Relaxed surfaces of Zr2CCeN2 (C2/m)

Miller indices refer to the conventional cell with roughly a = 14.7 Å, b = 3.3 Å, c = 6.7 Å, beta = 103.9°. A slab's termination, or an adsorbate's site, needn't be the most stable one. Unless it was free, the lattice is the bulk crystal's, which may come from another functional.

A (11-2) slab (10 C, 10 Ce, 20 N and 20 Zr atoms), relaxed in PBEsol:
60
Lattice="7.5419 0 0 3.0438 8.9396 0 0 0 25.2418" pbc="T T F"
Ce 6.011 2.934 7.795
Ce 4.541 5.978 7.788
N 6.924 5.28 7.88
C 9.79 6.718 7.927
N 5.312 8.261 7.916
N 5.281 0.681 7.958
C 0.792 2.2 7.954
N 3.657 3.64 7.964
Zr 7.653 7.471 8.036
Zr 2.944 1.468 8.072
Zr 1.525 4.444 8.07
Zr 10.567 8.934 8.083
N 7.668 7.499 10.127
N 3.031 1.525 10.162
N 5.985 2.901 10.242
C 1.541 4.418 10.244
Zr 5.305 0.745 10.259
Zr 8.242 2.218 10.305
Zr 3.731 3.706 10.273
Ce 6.744 5.188 10.289
N 4.402 5.864 10.287
Zr 2.277 6.658 10.298
Ce 5.282 8.141 10.328
C 10.515 8.931 10.251
N 5.349 0.772 12.493
N 3.748 3.726 12.529
Ce 2.969 1.422 12.62
C 8.19 2.204 12.62
Zr 6.021 2.934 12.594
Zr 8.996 4.411 12.621
Zr 4.429 5.889 12.648
C 2.26 6.619 12.621
Ce 7.481 7.401 12.621
Zr 10.518 8.881 12.621
N 6.702 5.097 12.712
N 5.101 8.051 12.749
Ce 5.167 0.682 14.914
Zr 8.173 2.165 14.943
Zr 9.75 6.604 14.936
N 6.048 2.959 14.955
Ce 3.706 3.635 14.953
C 8.909 4.405 14.998
Zr 6.719 5.117 14.968
N 4.465 5.922 15
Zr 5.145 8.078 14.983
C 10.52 8.831 14.991
N 2.782 1.324 15.115
N 7.418 7.298 15.08
Zr 2.797 1.352 17.206
Zr 8.924 4.379 17.171
Zr 7.506 7.354 17.17
Zr 10.469 8.828 17.159
N 5.138 0.562 17.326
C 8.202 2.105 17.315
N 6.793 5.183 17.277
C 9.658 6.623 17.288
N 5.169 8.142 17.284
N 3.526 3.543 17.362
Ce 4.438 5.889 17.447
Ce 5.909 2.845 17.454

A (100) slab (4 C, 4 Ce, 8 N and 8 Zr atoms), relaxed in PBEsol:
24
Lattice="3.3114 0 0 0 6.7319 0 0 0 27.5081" pbc="T T F"
Ce 0 3.272 7.762
N 1.656 1.47 7.88
N 1.656 5.071 7.908
Zr 0 6.64 8.021
Zr 1.656 1.617 10.205
C 0 3.282 10.169
Zr 1.656 4.937 10.216
C 0 6.641 10.157
N 1.656 1.72 12.457
Zr 0 3.27 12.505
N 1.656 4.829 12.581
Ce 0 6.607 12.599
Ce 1.656 1.514 14.909
N 0 3.292 14.927
Zr 1.656 4.851 15.003
N 0 6.401 15.051
Zr 0 3.184 17.292
C 1.656 4.838 17.339
Zr 0 6.503 17.303
C 1.656 1.479 17.351
Zr 1.656 1.481 19.487
N 0 3.049 19.6
N 0 6.65 19.628
Ce 1.656 4.848 19.746
